Relaxed structures: F-43m BeS(110) on F-43m LiZnN(110)

3 cells of BeS(110) on 3 of LiZnN(110), with [1-1-2] along [1-1-2]; the film is strained by −0.1% and −0.1% in the plane and +0.2% along its normal. The learned potential PET-MAD placed the film on the substrate, for up to three pairs of terminations. DFT then relaxed up to 6 Å on each side of the interface, with the rest of the substrate held and the rest of the film rigid, and the same atoms of each slab alone.

The interface (33 Be, 39 Li, 39 N, 33 S and 39 Zn atoms), relaxed in r2SCAN+rVV10:
183
Lattice="3.4364 4.8597 0 -6.8727 4.8597 0 0 0 53.76" pbc="T T F"
Li -0.003 0.002 6.662
Li -3.439 4.862 6.662
Li -0.003 4.862 6.662
N -1.715 3.62 7.02
N 1.721 3.62 7.02
N -1.715 8.48 7.02
Zn -3.436 2.649 7.177
Zn 0 2.649 7.177
Zn -3.436 7.509 7.177
N 0 1.207 8.643
Zn -5.156 4.84 8.618
Zn -1.72 4.84 8.618
Zn 1.717 4.84 8.618
N -3.436 6.067 8.643
N 0 6.067 8.643
Li -1.718 2.38 8.756
Li -5.154 7.239 8.756
Li -1.718 7.239 8.756
Li -0.001 0.005 10.375
Zn -3.436 2.446 10.415
Zn 0.001 2.446 10.415
N -5.154 3.646 10.405
N -1.717 3.645 10.405
N 1.719 3.645 10.405
Li -3.437 4.864 10.375
Li -0.001 4.864 10.375
Zn -3.436 7.306 10.415
N 0 1.215 12.102
Li -1.718 2.43 12.102
Li 1.718 2.43 12.102
Zn -5.154 4.86 12.102
Zn -1.718 4.86 12.102
Zn 1.718 4.86 12.102
N -3.436 6.075 12.102
N 0 6.075 12.102
Li -1.718 7.29 12.102
Li 0 0 13.82
Zn -3.436 2.43 13.82
Zn 0 2.43 13.82
N -5.154 3.645 13.82
N -1.718 3.645 13.82
N 1.718 3.645 13.82
Li -3.436 4.86 13.82
Li 0 4.86 13.82
Zn -3.436 7.29 13.82
N 0 1.215 15.538
Li -1.718 2.43 15.538
Li 1.718 2.43 15.538
Zn -5.154 4.86 15.538
Zn -1.718 4.86 15.538
Zn 1.718 4.86 15.538
N -3.436 6.075 15.538
N 0 6.075 15.538
Li -1.718 7.29 15.538
Li 0 0 17.256
Zn -3.436 2.43 17.256
Zn 0 2.43 17.256
N -5.154 3.645 17.256
N -1.718 3.645 17.256
N 1.718 3.645 17.256
Li -3.436 4.86 17.256
Li 0 4.86 17.256
Zn -3.436 7.29 17.256
N 0 1.215 18.974
Li -1.718 2.43 18.974
Li 1.718 2.43 18.974
Zn -5.154 4.86 18.974
Zn -1.718 4.86 18.974
Zn 1.718 4.86 18.974
N -3.436 6.075 18.974
N 0 6.075 18.974
Li -1.718 7.29 18.974
Li 0 0 20.692
Zn -3.436 2.43 20.692
Zn 0 2.43 20.692
N -5.155 3.645 20.692
N -1.718 3.645 20.692
N 1.718 3.645 20.692
Li -3.436 4.86 20.692
Li 0 4.86 20.692
Zn -3.436 7.29 20.692
N 0 1.215 22.411
Li -1.718 2.43 22.411
Li 1.718 2.43 22.411
Zn -5.154 4.86 22.411
Zn -1.718 4.86 22.411
Zn 1.718 4.86 22.411
N -3.436 6.075 22.411
N 0 6.075 22.411
Li -1.718 7.29 22.411
Zn -3.435 2.465 24.076
Zn 0.017 2.45 24.092
N -1.709 3.648 24.096
N 1.714 3.644 24.112
N -5.169 3.66 24.146
Li 0.016 4.874 24.112
Zn -3.45 7.313 24.095
Li -3.447 4.878 24.164
Li 3.393 4.878 24.183
Li -1.693 2.398 25.721
N -0.004 6.072 25.74
Li -5.143 7.264 25.778
Li -1.728 7.26 25.756
N -0.011 1.222 25.915
Zn -5.196 4.861 25.918
Zn -1.679 4.885 25.855
N -3.448 6.061 25.858
Zn 1.627 4.852 25.959
Zn 0.041 7.245 27.312
Zn 0.022 2.759 27.366
N -1.824 3.606 27.364
Zn -3.458 7.375 27.418
N 1.779 3.592 27.5
N -1.616 8.357 27.551
Li -3.486 4.844 27.677
Li 3.283 4.957 27.797
Be -1.521 4.162 28.804
Be -1.775 8.024 29.129
Li 1.41 4.108 29.418
S -2.219 5.958 29.552
S -0.69 2.653 29.914
S -3.073 9.286 30.054
Be 0.794 1.455 30.456
S -3.571 3.526 31.482
S 1.013 5.187 31.627
Be -2.976 5.507 31.564
Be -1.902 2.32 31.697
S -4.639 6.832 31.709
Be 2.701 4.037 31.805
Be -0.102 4.788 33.325
S -1.829 5.988 33.288
Be -1.202 8.008 33.274
Be 1.015 1.545 33.416
S -0.683 2.763 33.358
S -2.926 9.236 33.404
Be -1.817 2.35 35.066
S -3.535 3.565 35.066
Be 2.765 3.97 35.066
S 1.047 5.185 35.066
Be -2.962 5.59 35.066
S -4.681 6.805 35.066
Be 1.047 1.54 36.789
S -0.672 2.755 36.789
Be -0.099 4.78 36.789
S -1.817 5.995 36.789
Be -1.244 8.02 36.789
S -2.963 9.235 36.789
Be -1.817 2.35 38.513
S -3.535 3.565 38.513
Be 2.765 3.97 38.513
S 1.047 5.185 38.513
Be -2.962 5.59 38.513
S -4.681 6.805 38.513
Be 1.047 1.54 40.236
S -0.672 2.755 40.236
Be -0.099 4.78 40.236
S -1.817 5.995 40.236
Be -1.244 8.02 40.236
S -2.963 9.235 40.236
Be -1.817 2.35 41.959
S -3.535 3.565 41.959
Be 2.765 3.97 41.959
S 1.047 5.185 41.959
Be -2.962 5.59 41.959
S -4.681 6.805 41.959
Be 1.043 1.539 43.653
S -0.679 2.752 43.684
Be -0.103 4.779 43.653
S -1.824 5.992 43.684
Be -1.248 8.018 43.653
S -2.97 9.232 43.684
Be -1.817 2.349 45.44
S -3.534 3.564 45.383
Be 2.765 3.969 45.44
S 1.048 5.184 45.383
Be -2.962 5.589 45.44
S -4.679 6.804 45.383
Be 0.724 1.425 46.702
Be -0.421 4.665 46.702
Be -1.567 7.905 46.702
S -0.73 2.734 47.192
S -1.875 5.973 47.192
S -3.021 9.213 47.192

The strained slab of F-43m BeS(110) alone (33 Be and 33 S atoms), relaxed in r2SCAN+rVV10:
66
Lattice="3.4364 4.8597 0 -6.8727 4.8597 0 0 0 30.72" pbc="T T F"
S -0.769 2.741 6.671
S -1.914 5.981 6.671
S -3.06 9.221 6.671
Be 0.696 1.437 7.14
Be -0.449 4.676 7.141
Be -1.595 7.916 7.14
Be -1.861 2.355 8.416
Be 2.72 3.975 8.416
Be -3.007 5.595 8.416
S -3.581 3.569 8.48
S 1.001 5.189 8.48
S -4.726 6.809 8.48
Be 0.995 1.542 10.212
S -0.729 2.755 10.188
Be -0.15 4.782 10.212
S -1.874 5.995 10.188
Be -1.296 8.022 10.212
S -3.02 9.235 10.188
Be -1.864 2.354 11.913
S -3.582 3.569 11.913
Be 2.718 3.974 11.913
S 1 5.189 11.913
Be -3.009 5.594 11.913
S -4.728 6.809 11.913
Be 1 1.544 13.636
S -0.719 2.759 13.636
Be -0.146 4.784 13.636
S -1.864 5.999 13.636
Be -1.291 8.024 13.636
S -3.009 9.239 13.636
Be -1.864 2.354 15.359
S -3.582 3.569 15.359
Be 2.718 3.974 15.359
S 1 5.189 15.359
Be -3.009 5.594 15.359
S -4.728 6.809 15.359
Be 1 1.544 17.083
S -0.719 2.759 17.083
Be -0.146 4.784 17.083
S -1.864 5.999 17.083
Be -1.291 8.024 17.083
S -3.009 9.239 17.083
Be -1.864 2.354 18.806
S -3.582 3.569 18.806
Be 2.718 3.974 18.806
S 1 5.189 18.806
Be -3.009 5.594 18.806
S -4.728 6.809 18.806
Be 0.996 1.543 20.5
S -0.726 2.756 20.531
Be -0.15 4.783 20.5
S -1.871 5.996 20.531
Be -1.295 8.022 20.5
S -3.016 9.236 20.531
S -3.581 3.568 22.23
S 1.001 5.188 22.23
S -4.726 6.808 22.23
Be -1.864 2.353 22.287
Be 2.718 3.973 22.287
Be -3.009 5.593 22.287
Be 0.677 1.429 23.549
Be -0.468 4.669 23.549
Be -1.614 7.909 23.549
S -0.777 2.738 24.039
S -1.922 5.977 24.039
S -3.068 9.217 24.039
